Relaxed structures from a DFT study of an O vacancy near the interface of amorphous ZrO2 on amorphous SiO2

They can include metastable forms and reference structures, such as a clean host or a free molecule. Learned potentials proposed many of the starting structures, and made any amorphous part.

A periodic cell (O149Si35Zr40, charge +1, net moment 1 μB), relaxed in r2SCAN:
224
Lattice="11 0 0 0 11 0 0 0 24.5741" pbc="T T T"
O 7.083 3.712 0.087
Zr 8.072 7.364 0.098
Si 8.043 2.392 0.186
Zr 3.317 10.761 0.245
O 0.809 8.695 0.527
O 1.242 3.284 0.574
O 7.081 1.268 0.916
Zr 4.356 7.579 0.907
O 9.345 2.813 1.098
Zr 10.653 4.647 1.171
O 6.27 8.005 1.203
O 1.623 0.28 1.301
Zr 10.813 10.34 1.321
O 9.083 8.736 1.376
Zr 7.286 10.1 1.442
O 8.748 5.905 1.547
O 4.004 0.872 1.906
O 3.417 9.252 1.937
O 9.059 0.138 2.033
Zr 2.263 2.125 2.113
O 0.664 5.897 2.338
O 4.191 3.363 2.519
O 3.471 6.683 2.516
Zr 5.699 1.955 2.724
O 5.897 10.792 2.939
O 0.226 1.526 3.03
O 7.41 3.027 3.012
O 0.217 9.107 3.016
Zr 9.284 1.906 3.144
Zr 7.896 5 3.206
O 7.534 9.03 3.248
O 9.837 4.137 3.274
Zr 1.704 7.655 3.284
Zr 9.369 8.22 3.394
O 1.659 3.543 3.481
Zr 3.77 10.457 3.554
Zr 3.962 5.032 3.71
O 5.966 5.467 3.702
O 2.592 1.018 3.991
O 8.173 0.593 4.395
Zr 0.381 4.996 4.419
O 8.355 6.616 4.416
O 10.926 7.106 4.495
O 2.786 8.777 4.566
O 5.362 1.724 4.664
O 2.205 5.999 4.67
Zr 6.798 10.009 4.807
Zr 1.169 1.986 5.076
O 10.001 2.295 5.297
O 9.187 9.096 5.325
O 4.8 10.164 5.25
O 3.925 3.901 5.427
O 7.604 4.355 5.575
O 6.246 8.163 5.621
O 4.489 6.328 5.664
O 0.354 0.114 5.75
Zr 6.54 6.169 5.779
O 1.287 3.878 5.915
Zr 9.275 0.288 6.074
O 10.139 5.25 6.139
Zr 4.189 8.4 6.232
Zr 9.822 7.273 6.302
Zr 4.518 2.193 6.421
O 2.502 1.64 6.719
Zr 9.01 3.545 6.709
Zr 2.789 5.19 6.683
O 8.193 1.651 7.154
O 8.054 6.755 7.166
O 0.476 8.029 7.212
Zr 0.876 10.061 7.346
O 2.846 9.771 7.401
O 5.103 0.519 7.569
O 3.198 7.05 7.591
O 5.9 2.971 7.771
O 9.774 10.363 7.848
O 5.136 8.794 8.026
O 0 3.005 8.137
O 3.42 3.734 8.062
O 1.262 5.504 8.126
O 5.813 5.799 8.229
Zr 6.732 1.195 8.58
Zr 1.862 2.275 8.626
O 8.755 4.191 8.649
O 0.968 0.441 8.822
Zr 1.687 7.389 8.936
Zr 4.04 10.367 9.049
Zr 7.803 6.078 9.096
Zr 5.071 4.093 9.404
Zr 10.837 4.625 9.351
O 9.815 6.508 9.353
Zr 4.909 7.401 9.463
O 3.468 1.341 9.584
O 0.43 8.941 9.678
O 8.496 1.279 9.818
O 3.191 8.557 9.765
O 6.102 10.528 9.789
O 6.961 7.675 9.915
Zr 10.104 10.86 9.85
O 3.751 5.834 10.068
O 6.022 2.296 10.236
O 1.4 3.532 10.412
O 6.851 4.736 10.397
O 1.067 6.266 10.637
Zr 8.011 3.068 10.815
O 9.077 9.326 10.792
Zr 10.417 7.695 11.041
O 9.88 3.813 11.09
O 3.998 3.679 11.199
Zr 7.064 9.396 11.192
O 10.898 0.922 11.268
O 5.114 8.341 11.439
O 3.865 10.599 11.423
Zr 4.191 1.68 11.581
Zr 2.586 5.096 11.657
O 8.941 6.672 12.028
Zr 0.263 2.635 12.091
O 7.426 10.948 12.337
Si 4.18 9.317 12.358
O 2.375 1.911 12.525
O 7.909 2.495 12.67
O 0.38 7.861 12.73
O 5.482 1.591 13.047
Si 7.052 1.229 13.24
O 1.058 4.365 13.181
O 3.499 5.944 13.198
O 7.269 8.229 13.169
O 2.942 8.699 13.187
Si 8.396 7.061 13.48
O 5.244 9.764 13.541
Si 1.866 1.443 14.03
O 0.329 1.9 13.961
O 2.027 10.875 14.17
O 7.72 5.857 14.311
Si 0.078 7.62 14.294
Si 6.171 8.699 14.332
O 9.676 4.187 14.446
O 9.471 7.797 14.451
Si 0.268 4.594 14.632
Si 4.338 6.068 14.572
O 5.369 7.341 14.606
Si 2.329 9.362 14.551
O 7.436 0.942 14.778
O 5.083 4.636 14.783
O 0.464 6.174 14.862
O 2.809 2.198 15.077
O 0.972 8.691 15.091
Si 8.418 4.778 15.314
O 7.045 9.415 15.487
O 3.416 9.304 15.742
O 7.241 3.819 15.915
O 3.487 6.308 15.946
O 0.72 3.895 16.012
Si 7.671 10.876 15.95
Si 5.624 3.924 16.146
O 4.967 2.466 16.444
O 9.224 10.925 16.436
Si 3.416 2.018 16.566
O 9.13 5.492 16.575
O 0.325 1.447 17.047
O 3.114 0.524 17.07
Si 3.381 9.953 17.224
O 6.854 0.304 17.267
Si 0.916 2.96 17.314
O 5.094 4.834 17.4
Si 4.224 6.217 17.398
Si 10.022 0.669 17.648
O 2.521 2.937 17.559
O 5.339 7.365 17.645
O 4.791 9.852 17.921
Si 8.954 5.74 18.155
O 2.385 9.096 18.163
O 9.166 1.822 18.435
O 7.649 6.584 18.422
Si 6.187 10.398 18.405
O 3.116 6.497 18.546
O 0.184 3.486 18.665
O 10.23 6.557 18.692
Si 6.463 7.547 18.797
O 7.035 9.064 18.761
O 10.375 10.581 18.799
O 8.732 4.353 18.941
Si 2.615 7.895 19.239
Si 9.708 3.12 19.253
O 5.98 0.293 19.712
O 1.229 7.623 19.954
Si 10.69 7.235 20.075
O 5.922 7.135 20.272
Si 9.892 10.204 20.304
O 3.657 8.384 20.398
O 9.874 8.595 20.43
O 8.42 10.769 20.65
Si 7.022 0.529 20.904
O 9.695 2.891 20.871
O 7.223 2.113 21.027
O 10.499 6.159 21.285
Si 4.735 7.558 21.288
O 10.914 10.901 21.36
Si 8.389 2.876 21.836
O 3.964 6.274 21.906
O 7.832 4.343 22.213
O 6.319 10.991 22.249
O 5.409 8.499 22.452
Si 0.432 0.333 22.818
O 1.006 1.866 22.816
Si 10.697 6.583 22.836
O 1.077 7.49 22.799
O 5.217 4.208 22.887
O 2.607 4.103 22.969
Si 3.89 5.131 23.068
O 1.724 10.277 23.146
Si 6.134 9.734 23.21
O 8.598 2.08 23.253
O 9.461 7.48 23.309
Si 6.705 4.624 23.353
Si 1.992 2.8 23.722
Si 1.615 8.672 23.725
O 6.775 6.161 23.765
O 10.783 5.36 23.912
O 10.435 0.033 24.031
O 7.526 9.355 23.959
O 3.204 8.625 24.06
O 3.123 1.797 24.321
O 3.92 5.901 24.487
O 5.292 10.246 24.525

A periodic cell (O149Si35Zr40, charge +2), relaxed in r2SCAN:
224
Lattice="11 0 0 0 11 0 0 0 24.5741" pbc="T T T"
Si 8.151 2.438 0.221
O 7.206 3.778 0.151
Zr 3.311 10.77 0.261
O 1.376 3.092 0.449
O 0.909 8.709 0.522
O 7.173 1.297 0.915
Zr 4.363 7.589 0.906
O 9.459 2.84 1.146
O 9.159 8.834 1.134
O 6.254 8.093 1.178
Zr 10.816 10.323 1.219
O 1.587 0.389 1.303
Zr 0.001 4.458 1.292
Zr 7.367 10.133 1.384
O 8.538 6.225 1.71
O 3.994 0.9 1.934
O 3.394 9.278 2.033
O 9.162 0.219 2.083
Zr 2.25 2.18 2.201
O 0.231 6.287 2.386
O 3.408 6.717 2.492
O 4.169 3.346 2.552
Zr 5.708 1.938 2.709
O 1.558 4.106 2.795
Zr 9.534 7.738 2.896
O 0.165 9.103 2.929
O 5.987 10.722 2.881
O 7.433 2.985 3.052
O 7.816 8.933 3.127
O 0.317 1.82 3.213
Zr 9.271 1.922 3.219
Zr 7.82 5.02 3.25
O 9.797 4.173 3.285
Zr 1.739 7.815 3.281
Zr 3.831 10.535 3.612
Zr 3.868 5.059 3.656
O 5.894 5.445 3.723
O 2.568 1.106 4.072
Zr 0.271 5.164 4.382
O 8.445 6.607 4.396
O 8.114 0.513 4.512
O 5.225 1.652 4.593
O 2.133 6.074 4.626
O 10.901 7.303 4.598
O 2.756 8.906 4.623
Zr 6.957 9.75 4.652
Zr 1.062 1.852 5.238
O 4.95 10.077 5.198
O 9.917 2.221 5.367
O 3.874 3.901 5.39
O 7.577 4.335 5.54
O 6.195 7.994 5.523
O 1.263 3.839 5.601
O 4.368 6.309 5.665
O 8.721 9.253 5.798
O 0.278 0.043 5.921
Zr 6.408 6.051 5.891
O 10.102 5.274 6.144
Zr 9.244 0.278 6.194
Zr 9.676 7.372 6.24
Zr 4.157 8.403 6.21
Zr 4.46 2.191 6.4
Zr 2.721 5.194 6.635
Zr 8.998 3.574 6.716
O 2.472 1.652 6.79
O 8.094 1.637 7.184
O 7.983 6.668 7.158
O 0.339 8.024 7.26
O 2.775 9.806 7.42
O 5.094 0.523 7.54
O 3.137 7.046 7.569
Zr 0.791 10.002 7.592
O 5.813 3 7.76
O 0.001 3.026 8.046
O 3.347 3.774 8.046
O 5.101 8.798 7.986
O 9.701 10.459 8.007
O 1.204 5.483 8.078
O 5.753 5.804 8.176
Zr 6.652 1.254 8.633
Zr 1.83 2.273 8.709
O 8.719 4.182 8.659
Zr 1.654 7.334 8.934
O 0.905 0.484 8.988
Zr 4.018 10.37 9.034
Zr 7.776 6.1 9.102
Zr 10.793 4.619 9.342
Zr 4.987 4.115 9.396
O 9.776 6.496 9.382
Zr 4.867 7.408 9.448
O 3.487 1.359 9.576
O 3.166 8.556 9.74
O 0.431 8.926 9.67
O 6.075 10.545 9.782
O 8.443 1.364 9.864
O 6.924 7.713 9.872
Zr 9.982 10.95 9.991
O 3.701 5.85 10.058
O 5.972 2.357 10.258
O 1.329 3.509 10.417
O 6.773 4.795 10.382
O 1.028 6.227 10.618
O 9.046 9.316 10.832
Zr 7.952 3.15 10.853
O 9.839 3.843 11.099
Zr 10.397 7.692 11.052
O 3.928 3.688 11.195
Zr 7.016 9.391 11.215
O 10.811 0.927 11.432
O 5.077 8.335 11.419
O 3.835 10.601 11.412
Zr 4.142 1.685 11.603
Zr 2.549 5.107 11.694
O 8.92 6.659 12.019
Zr 0.2 2.673 12.162
Si 4.155 9.319 12.349
O 7.427 10.988 12.283
O 2.327 1.92 12.536
O 7.861 2.541 12.691
O 0.397 7.783 12.726
O 5.455 1.582 13.038
Si 7.033 1.238 13.225
O 1.055 4.385 13.209
O 3.487 5.948 13.207
O 7.262 8.22 13.155
O 2.934 8.708 13.198
Si 8.39 7.053 13.478
O 5.262 9.762 13.495
O 0.317 1.931 14.022
Si 1.848 1.449 14.056
O 2.014 10.88 14.175
O 7.719 5.857 14.321
Si 0.083 7.601 14.3
Si 6.164 8.693 14.32
O 9.679 4.196 14.449
O 9.476 7.795 14.429
Si 4.334 6.063 14.583
O 5.354 7.343 14.588
Si 2.324 9.37 14.566
O 7.436 0.925 14.745
Si 0.268 4.595 14.677
O 5.082 4.633 14.784
O 0.465 6.172 14.914
O 2.817 2.193 15.083
O 0.96 8.696 15.08
Si 8.416 4.778 15.328
O 7.043 9.405 15.466
O 3.413 9.3 15.753
O 7.241 3.81 15.91
Si 7.666 10.869 15.928
O 0.711 3.867 16.038
O 3.493 6.307 15.959
Si 5.625 3.917 16.148
O 4.97 2.459 16.442
O 9.213 10.922 16.42
Si 3.423 2.005 16.575
O 9.128 5.481 16.594
O 3.13 0.508 17.073
O 0.329 1.398 17.081
O 6.818 0.303 17.218
Si 3.385 9.937 17.247
Si 0.915 2.919 17.334
O 5.101 4.824 17.403
Si 4.242 6.213 17.409
O 2.52 2.911 17.57
O 5.372 7.351 17.634
Si 10.019 0.608 17.662
O 4.785 9.832 17.965
Si 8.954 5.685 18.185
O 2.384 9.078 18.18
Si 6.199 10.397 18.383
O 9.185 1.744 18.495
O 7.676 6.567 18.462
O 3.142 6.492 18.561
O 0.177 3.456 18.673
O 7.071 9.069 18.712
O 10.247 6.438 18.771
Si 6.493 7.554 18.786
O 10.319 10.451 18.763
O 8.7 4.275 18.922
Si 9.711 3.076 19.267
Si 2.613 7.877 19.259
O 6.042 0.315 19.677
O 1.23 7.589 19.973
Si 10.712 7.138 20.142
O 5.945 7.181 20.268
Si 9.88 10.097 20.288
O 3.639 8.357 20.435
O 9.86 8.488 20.477
O 8.43 10.691 20.695
Si 7.057 0.516 20.894
O 9.743 2.901 20.891
O 7.299 2.09 21.046
Si 4.753 7.551 21.292
O 10.957 10.81 21.279
O 10.604 6.053 21.363
Si 8.443 2.876 21.855
O 4.052 6.229 21.916
O 6.277 0.021 22.213
O 7.859 4.337 22.229
O 5.399 8.51 22.46
Si 0.484 0.273 22.718
O 1.081 1.793 22.676
O 1.17 7.405 22.846
O 2.681 4.048 22.926
Si 10.826 6.444 22.923
O 5.261 4.142 22.973
Si 3.943 5.094 23.082
O 1.759 10.218 23.095
Si 6.089 9.782 23.184
O 8.678 2.117 23.289
Si 6.747 4.608 23.378
O 9.544 7.286 23.381
Si 2.115 2.671 23.582
O 6.739 6.164 23.728
Si 1.682 8.642 23.702
O 10.472 0.011 23.934
O 7.512 9.391 23.884
O 3.266 1.633 24.061
O 10.986 5.275 24.057
O 3.265 8.634 24.078
O 3.933 5.891 24.497
Zr 8.008 7.423 24.548
O 5.295 10.306 24.522

A periodic cell (O149Si35Zr40, charge +2), relaxed in r2SCAN:
224
Lattice="11 0 0 0 11 0 0 0 24.5741" pbc="T T T"
O 6.959 3.635 0.13
Zr 3.264 10.786 0.12
Si 7.982 2.357 0.198
Zr 8.009 7.334 0.165
O 1.197 3.269 0.544
O 0.716 8.73 0.585
Zr 4.322 7.6 0.831
O 7.021 1.219 0.934
O 9.281 2.787 1.112
Zr 10.591 4.63 1.15
O 1.644 0.25 1.287
O 6.232 8.023 1.323
Zr 10.777 10.436 1.416
O 8.716 5.78 1.486
O 8.95 8.684 1.516
Zr 7.203 10.028 1.545
O 3.944 0.906 1.808
O 3.306 9.187 1.873
O 8.959 0.115 2.149
Zr 2.186 2.12 2.06
O 0.646 5.853 2.334
O 3.469 6.676 2.448
O 4.154 3.408 2.511
Zr 5.628 1.98 2.567
O 0.136 1.396 2.869
O 5.725 10.766 2.926
O 7.358 3.033 2.992
O 0.188 9.168 3.064
Zr 9.247 1.903 3.166
Zr 7.9 4.98 3.196
Zr 1.65 7.644 3.185
O 9.809 4.122 3.304
Zr 3.596 10.422 3.431
O 1.524 3.443 3.484
Zr 9.302 8.397 3.545
O 7.5 9.273 3.508
Zr 4.035 5.114 3.68
O 6.003 5.586 3.652
O 2.544 1.049 3.921
Zr 0.411 4.986 4.403
O 8.328 6.719 4.383
O 5.473 1.652 4.543
O 10.92 7.109 4.494
O 2.719 8.698 4.517
O 8.146 0.652 4.602
O 2.252 5.955 4.614
Zr 6.474 10.424 4.891
Zr 1.269 2.017 5.135
O 4.47 10.274 5.215
O 10.098 2.298 5.265
O 4.085 3.891 5.411
O 9.366 9.175 5.518
O 7.58 4.442 5.559
O 4.541 6.401 5.626
O 6.158 8.418 5.644
Zr 6.605 6.384 5.673
O 0.496 0.174 5.902
O 1.395 3.9 5.921
Zr 9.469 0.313 6.101
O 10.18 5.23 6.125
Zr 4.128 8.46 6.22
Zr 4.689 2.153 6.319
Zr 9.926 7.259 6.345
Zr 8.992 3.571 6.645
O 2.695 1.67 6.687
Zr 2.891 5.173 6.664
O 5.961 0.424 6.928
O 8.077 6.824 7.132
O 8.395 1.668 7.2
O 0.587 7.994 7.231
O 2.896 9.845 7.458
Zr 0.909 10.015 7.504
O 3.251 7.043 7.605
O 5.923 2.896 7.805
O 9.831 10.434 7.905
O 0.137 2.945 8.111
O 3.485 3.783 8.093
O 1.321 5.461 8.097
O 5.108 8.825 8.079
O 5.846 5.792 8.265
Zr 6.853 1.184 8.57
Zr 1.989 2.27 8.612
O 8.826 4.199 8.581
O 1.099 0.433 8.95
Zr 1.725 7.295 8.957
Zr 7.859 6.082 9.065
Zr 4.019 10.235 9.185
Zr 10.895 4.566 9.308
O 9.887 6.502 9.27
O 3.725 1.293 9.426
Zr 5.128 4.078 9.415
Zr 4.955 7.351 9.448
O 0.47 8.921 9.644
O 6.12 10.564 9.74
O 8.563 1.288 9.836
O 3.177 8.495 9.828
O 7.002 7.677 9.887
Zr 10.154 10.886 9.932
O 3.767 5.834 10.096
O 6.102 2.31 10.27
O 1.47 3.473 10.393
O 6.933 4.745 10.385
O 1.072 6.188 10.63
O 9.114 9.321 10.79
Zr 8.05 3.075 10.864
Zr 10.436 7.663 11.009
O 9.943 3.786 11.058
O 4.045 3.658 11.18
Zr 7.097 9.402 11.167
O 10.903 0.877 11.391
O 5.146 8.386 11.392
O 3.849 10.592 11.422
Zr 4.285 1.671 11.545
Zr 2.62 5.07 11.679
O 8.933 6.663 11.957
Zr 0.335 2.634 12.101
O 7.434 10.957 12.308
Si 4.198 9.31 12.363
O 2.451 1.923 12.502
O 7.935 2.497 12.708
O 0.413 7.788 12.685
O 5.506 1.583 13.046
O 7.279 8.224 13.133
O 1.081 4.367 13.195
O 3.534 5.927 13.198
O 2.966 8.673 13.178
Si 7.078 1.22 13.253
Si 8.399 7.039 13.424
O 5.264 9.757 13.535
Si 1.952 1.454 14.018
O 0.411 1.904 13.964
O 2.134 10.886 14.136
O 7.728 5.828 14.244
Si 0.096 7.601 14.259
Si 6.197 8.686 14.323
O 9.486 7.768 14.38
O 9.697 4.194 14.459
Si 2.347 9.361 14.535
Si 4.361 6.057 14.585
O 5.394 7.33 14.593
Si 0.289 4.595 14.658
O 7.449 0.913 14.782
O 5.097 4.625 14.801
O 0.496 6.178 14.874
O 0.951 8.729 15.019
O 2.866 2.229 15.072
Si 8.422 4.793 15.303
O 7.069 9.393 15.479
O 3.398 9.267 15.752
O 7.255 3.833 15.924
O 3.501 6.312 15.946
O 0.721 3.893 16.041
Si 7.671 10.857 15.97
Si 5.637 3.926 16.174
O 4.984 2.469 16.484
O 9.102 5.567 16.544
O 9.215 10.916 16.467
Si 3.429 2.022 16.577
O 3.106 0.517 17.031
O 0.311 1.441 17.075
Si 3.357 9.946 17.223
O 6.825 0.292 17.264
Si 0.911 2.95 17.345
O 5.095 4.843 17.416
Si 4.224 6.228 17.409
O 2.518 2.92 17.575
O 5.347 7.369 17.649
Si 10.006 0.67 17.679
O 4.763 9.845 17.925
Si 8.954 5.771 18.135
O 2.35 9.11 18.17
Si 6.15 10.406 18.416
O 9.143 1.823 18.457
O 3.106 6.521 18.545
O 7.665 6.621 18.457
O 0.173 3.471 18.698
O 10.244 6.562 18.68
Si 6.457 7.561 18.812
O 7.01 9.084 18.784
O 10.347 10.585 18.836
O 8.722 4.365 18.883
Si 2.591 7.912 19.248
Si 9.676 3.135 19.259
O 5.921 0.308 19.717
O 1.213 7.632 19.981
Si 10.67 7.239 20.076
O 5.904 7.144 20.282
Si 9.819 10.195 20.321
O 3.642 8.405 20.401
O 9.83 8.584 20.436
O 8.342 10.76 20.646
Si 6.953 0.524 20.921
O 9.599 2.944 20.883
O 7.14 2.109 21.074
O 10.452 6.157 21.279
Si 4.703 7.553 21.284
O 10.786 10.896 21.422
Si 8.303 2.899 21.858
O 3.915 6.26 21.859
O 7.732 4.353 22.288
O 6.264 10.947 22.266
O 5.378 8.441 22.5
O 0.872 1.892 22.802
Si 10.615 6.563 22.836
O 0.953 7.524 22.835
Si 0.307 0.357 22.861
O 2.506 4.121 22.915
O 5.116 4.204 22.93
Si 3.792 5.143 23.037
Si 6.108 9.693 23.237
O 1.602 10.302 23.175
O 8.54 2.084 23.266
O 9.345 7.402 23.334
Si 6.595 4.605 23.428
Si 1.907 2.811 23.659
Si 1.497 8.695 23.765
O 10.75 5.331 23.899
O 6.641 6.125 23.924
O 3.104 8.649 24.013
O 7.482 9.323 24.018
O 10.355 0.087 24.121
O 3.056 1.786 24.186
O 3.781 5.937 24.441
O 5.223 10.168 24.545

A periodic cell (O149Si35Zr40), relaxed in r2SCAN:
224
Lattice="11 0 0 0 11 0 0 0 24.5741" pbc="T T T"
O 7.074 3.724 0.075
Zr 8.068 7.375 0.109
Si 8.029 2.401 0.19
Zr 3.31 10.772 0.252
O 0.798 8.702 0.514
O 1.242 3.289 0.563
O 7.064 1.282 0.918
Zr 4.347 7.59 0.925
O 9.336 2.826 1.087
Zr 10.643 4.654 1.179
O 6.264 8 1.219
O 1.61 0.297 1.278
Zr 10.805 10.35 1.316
O 9.075 8.743 1.38
O 8.735 5.898 1.524
Zr 7.281 10.112 1.476
O 3.99 0.882 1.901
O 3.406 9.262 1.943
O 9.06 0.16 2.003
Zr 2.254 2.138 2.117
O 0.655 5.914 2.331
O 4.183 3.368 2.518
O 3.456 6.69 2.519
Zr 5.693 1.96 2.732
O 5.876 10.809 2.945
O 0.227 1.55 3.006
O 7.4 3.044 2.996
O 0.218 9.127 3.006
Zr 9.275 1.921 3.147
Zr 7.879 5.017 3.203
O 9.827 4.162 3.257
Zr 1.688 7.671 3.288
O 7.547 9.086 3.273
Zr 9.356 8.252 3.412
O 1.655 3.57 3.467
Zr 3.773 10.469 3.566
Zr 3.941 5.033 3.717
O 5.945 5.475 3.694
O 2.585 1.03 3.984
O 8.173 0.627 4.359
Zr 0.369 5.016 4.417
O 8.344 6.634 4.4
O 10.924 7.126 4.494
O 2.77 8.79 4.571
O 5.349 1.724 4.669
O 2.193 6.009 4.676
Zr 6.77 10.044 4.878
Zr 1.135 1.991 5.059
O 9.992 2.349 5.262
O 9.199 9.092 5.332
O 4.762 10.188 5.291
O 3.893 3.888 5.421
O 7.603 4.376 5.541
O 6.216 8.162 5.618
O 0.312 0.127 5.659
O 4.471 6.313 5.666
Zr 6.522 6.175 5.779
O 1.267 3.886 5.909
Zr 9.18 0.317 6.103
O 10.144 5.29 6.132
Zr 4.169 8.395 6.242
Zr 9.804 7.309 6.306
Zr 4.473 2.175 6.418
O 2.443 1.611 6.712
Zr 9.026 3.586 6.678
Zr 2.77 5.178 6.691
O 8.246 1.739 7.189
O 8.043 6.751 7.165
O 0.461 8.059 7.214
Zr 0.87 10.105 7.236
O 2.819 9.72 7.423
O 4.969 0.523 7.618
O 3.188 7.032 7.601
O 5.894 2.915 7.732
O 9.816 10.346 7.836
O 3.405 3.695 8.048
O 5.109 8.768 8.035
O 0.002 3.01 8.139
O 1.242 5.514 8.124
O 5.804 5.764 8.209
Zr 6.744 1.078 8.457
Zr 1.837 2.246 8.63
O 8.765 4.194 8.634
O 0.973 0.405 8.785
Zr 1.655 7.414 8.916
Zr 7.783 6.043 9.084
Zr 3.998 10.351 9.072
Zr 5.077 4.028 9.385
Zr 10.826 4.623 9.355
O 9.792 6.499 9.369
Zr 4.885 7.37 9.459
O 3.406 1.319 9.627
O 0.405 8.924 9.742
O 8.46 1.183 9.789
O 3.167 8.518 9.79
O 6.066 10.478 9.776
Zr 10.119 10.785 9.825
O 6.931 7.622 9.933
O 3.755 5.789 10.064
O 5.991 2.234 10.209
O 1.39 3.532 10.421
O 6.845 4.67 10.363
O 1.058 6.257 10.63
Zr 7.993 2.973 10.749
O 9.055 9.283 10.797
O 9.852 3.771 11.067
Zr 10.401 7.658 11.061
O 10.896 0.922 11.211
O 3.994 3.652 11.197
Zr 7.043 9.37 11.162
O 3.849 10.577 11.439
O 5.095 8.313 11.454
Zr 4.198 1.663 11.575
Zr 2.58 5.073 11.63
Zr 0.243 2.616 12.07
O 8.933 6.633 12.066
O 7.385 10.899 12.347
Si 4.163 9.293 12.367
O 2.367 1.893 12.524
O 7.916 2.441 12.626
O 0.368 7.837 12.752
O 5.477 1.582 13.063
Si 7.043 1.202 13.227
O 1.024 4.349 13.178
O 3.479 5.92 13.195
O 7.251 8.208 13.177
O 2.922 8.678 13.198
Si 8.378 7.049 13.502
O 5.211 9.745 13.563
O 0.306 1.873 13.946
Si 1.846 1.426 14.017
O 2.004 10.858 14.185
O 7.698 5.856 14.349
Si 0.059 7.601 14.31
Si 6.152 8.681 14.331
O 9.645 4.166 14.456
O 9.454 7.79 14.473
Si 0.241 4.573 14.623
Si 4.316 6.051 14.565
O 5.348 7.322 14.612
Si 2.311 9.344 14.558
O 7.443 0.93 14.769
O 5.064 4.622 14.788
O 0.433 6.151 14.878
O 2.78 2.182 15.077
O 0.96 8.667 15.111
Si 8.398 4.763 15.33
O 7.023 9.4 15.49
O 3.398 9.289 15.752
O 7.219 3.804 15.931
O 3.465 6.292 15.944
Si 7.651 10.862 15.942
O 0.694 3.872 16.005
Si 5.601 3.912 16.15
O 4.94 2.457 16.449
O 9.2 10.904 16.446
Si 3.39 2.006 16.562
O 9.118 5.462 16.595
O 0.302 1.43 17.049
O 3.096 0.514 17.077
Si 3.363 9.943 17.229
O 6.825 0.299 17.254
Si 0.892 2.945 17.308
O 5.074 4.825 17.404
Si 4.208 6.211 17.392
Si 10 0.654 17.65
O 2.496 2.924 17.558
O 5.325 7.359 17.635
O 4.769 9.845 17.938
Si 8.934 5.724 18.169
O 2.364 9.092 18.169
O 9.146 1.808 18.438
O 7.626 6.567 18.424
Si 6.173 10.392 18.4
O 3.106 6.495 18.546
O 0.16 3.474 18.66
O 10.206 6.548 18.706
O 7.027 9.057 18.743
Si 6.446 7.543 18.789
O 10.359 10.569 18.8
O 8.711 4.34 18.961
Si 2.601 7.891 19.242
Si 9.69 3.106 19.259
O 5.979 0.281 19.712
O 1.215 7.608 19.951
Si 10.676 7.227 20.086
O 5.902 7.143 20.265
Si 9.886 10.2 20.311
O 3.64 8.387 20.4
O 9.867 8.591 20.438
O 8.412 10.76 20.656
Si 7.015 0.523 20.908
O 9.687 2.874 20.875
O 7.217 2.108 21.018
O 10.488 6.156 21.296
Si 4.723 7.569 21.292
O 10.915 10.906 21.35
Si 8.377 2.871 21.838
O 3.953 6.285 21.907
O 7.825 4.343 22.199
O 6.311 10.995 22.254
O 5.404 8.513 22.443
Si 0.434 0.336 22.812
O 1.006 1.871 22.804
Si 10.693 6.589 22.848
O 1.074 7.496 22.792
O 5.215 4.224 22.874
O 2.606 4.111 22.965
Si 3.886 5.141 23.072
O 1.725 10.278 23.131
Si 6.129 9.739 23.222
O 8.576 2.078 23.253
Si 6.703 4.639 23.343
O 9.46 7.49 23.314
Si 1.992 2.804 23.717
O 6.78 6.178 23.741
Si 1.612 8.678 23.721
O 10.784 5.364 23.913
O 10.43 0.034 24.013
O 7.517 9.359 23.968
O 3.199 8.626 24.062
O 3.13 1.798 24.294
O 3.924 5.91 24.489
O 5.28 10.245 24.53
